Relaxed surfaces of RbAg2Te2 (I4/mmm)

Miller indices refer to the conventional cell with roughly a = 4.5 Å, c = 15.7 Å. A slab's termination, or an adsorbate's site, needn't be the most stable one. Unless it was free, the lattice is the bulk crystal's, which may come from another functional.

A (001) slab with CO2H added as an adsorbate (8 Ag, 1 C, 1 H, 2 O, 4 Rb and 8 Te atoms), relaxed in r2SCAN with the first 11 atoms held:
24
Lattice="6.2246 0 0 0 6.2246 0 0 0 31.9139" pbc="T T F"
Rb 0 0 7.269
Te 3.112 0 8.905
Te 0 3.112 8.905
Ag 1.55 1.55 10.707
Ag 4.675 1.55 10.707
Ag 1.55 4.675 10.707
Ag 4.675 4.675 10.707
Te 0 0 12.52
Te 3.112 3.112 12.493
Rb 3.112 0 14.707
Rb 0 3.112 14.707
Te 0.071 0.028 16.918
Te 3.042 3.081 16.92
Ag 4.827 4.56 18.507
Ag 4.869 1.705 18.566
Ag 1.608 4.665 18.763
Ag 1.647 1.553 18.874
Te 6.209 3.166 20.579
Te 3.124 6.176 20.669
H 0.469 0.888 21.576
O 0.611 0.389 22.415
C 1.778 5.987 22.424
Rb 3.267 3.004 22.574
O 2.134 5.37 23.402

A (001) slab with CO2H added as an adsorbate (8 Ag, 1 C, 1 H, 2 O, 4 Rb and 8 Te atoms), relaxed in r2SCAN with the first 11 atoms held:
24
Lattice="6.2246 0 0 0 6.2246 0 0 0 31.9139" pbc="T T F"
Rb 0 0 7.269
Te 3.112 0 8.905
Te 0 3.112 8.905
Ag 1.55 1.55 10.707
Ag 4.675 1.55 10.707
Ag 1.55 4.675 10.707
Ag 4.675 4.675 10.707
Te 0 0 12.52
Te 3.112 3.112 12.493
Rb 3.112 0 14.707
Rb 0 3.112 14.707
Te 3.112 3.184 16.922
Te 0 6.17 16.888
Ag 1.694 1.358 18.53
Ag 4.53 1.358 18.53
Ag 1.561 4.629 18.801
Ag 4.663 4.629 18.801
Te 3.112 0.012 20.596
Te 0 3.073 20.594
H 0 5.918 21.375
O 0 5.642 22.309
C 0 4.317 22.416
Rb 3.112 3.005 22.604
O 0 3.789 23.507

A (001) slab with CO2H added as an adsorbate (8 Ag, 1 C, 1 H, 2 O, 4 Rb and 8 Te atoms), relaxed in r2SCAN with the first 11 atoms held:
24
Lattice="6.2246 0 0 0 6.2246 0 0 0 31.9139" pbc="T T F"
Rb 0 0 7.269
Te 3.112 0 8.905
Te 0 3.112 8.905
Ag 1.55 1.55 10.707
Ag 4.675 1.55 10.707
Ag 1.55 4.675 10.707
Ag 4.675 4.675 10.707
Te 0 0 12.52
Te 3.112 3.112 12.493
Rb 3.112 0 14.707
Rb 0 3.112 14.707
Te 0.175 0.234 17.013
Te 2.872 2.983 17.029
Ag 5.029 4.334 17.928
Ag 4.659 1.6 18.829
Ag 1.526 4.716 18.913
Ag 1.512 1.58 19.058
Te 3.653 5.763 20.524
Te 5.535 3.709 20.666
O 1.597 1.808 21.364
H 0.528 0.134 21.757
C 1.15 0.944 22.192
Rb 2.076 3.87 23.167
O 1.352 0.957 23.417

A (001) slab (8 Ag, 4 Rb and 8 Te atoms), relaxed in r2SCAN with the first 11 atoms held:
20
Lattice="6.2246 0 0 0 6.2246 0 0 0 31.9139" pbc="T T F"
Rb 0 0 7.269
Te 3.112 0 8.905
Te 0 3.112 8.905
Ag 1.55 1.55 10.707
Ag 4.675 1.55 10.707
Ag 1.55 4.675 10.707
Ag 4.675 4.675 10.707
Te 0 0 12.52
Te 3.112 3.112 12.493
Rb 3.112 0 14.707
Rb 0 3.112 14.707
Te 0.004 0 16.927
Te 3.116 3.112 16.898
Ag 1.567 1.562 18.713
Ag 4.666 1.563 18.713
Ag 1.568 4.662 18.713
Ag 4.667 4.661 18.712
Te 0.005 3.112 20.512
Te 3.117 6.224 20.512
Rb 3.118 3.11 22.147
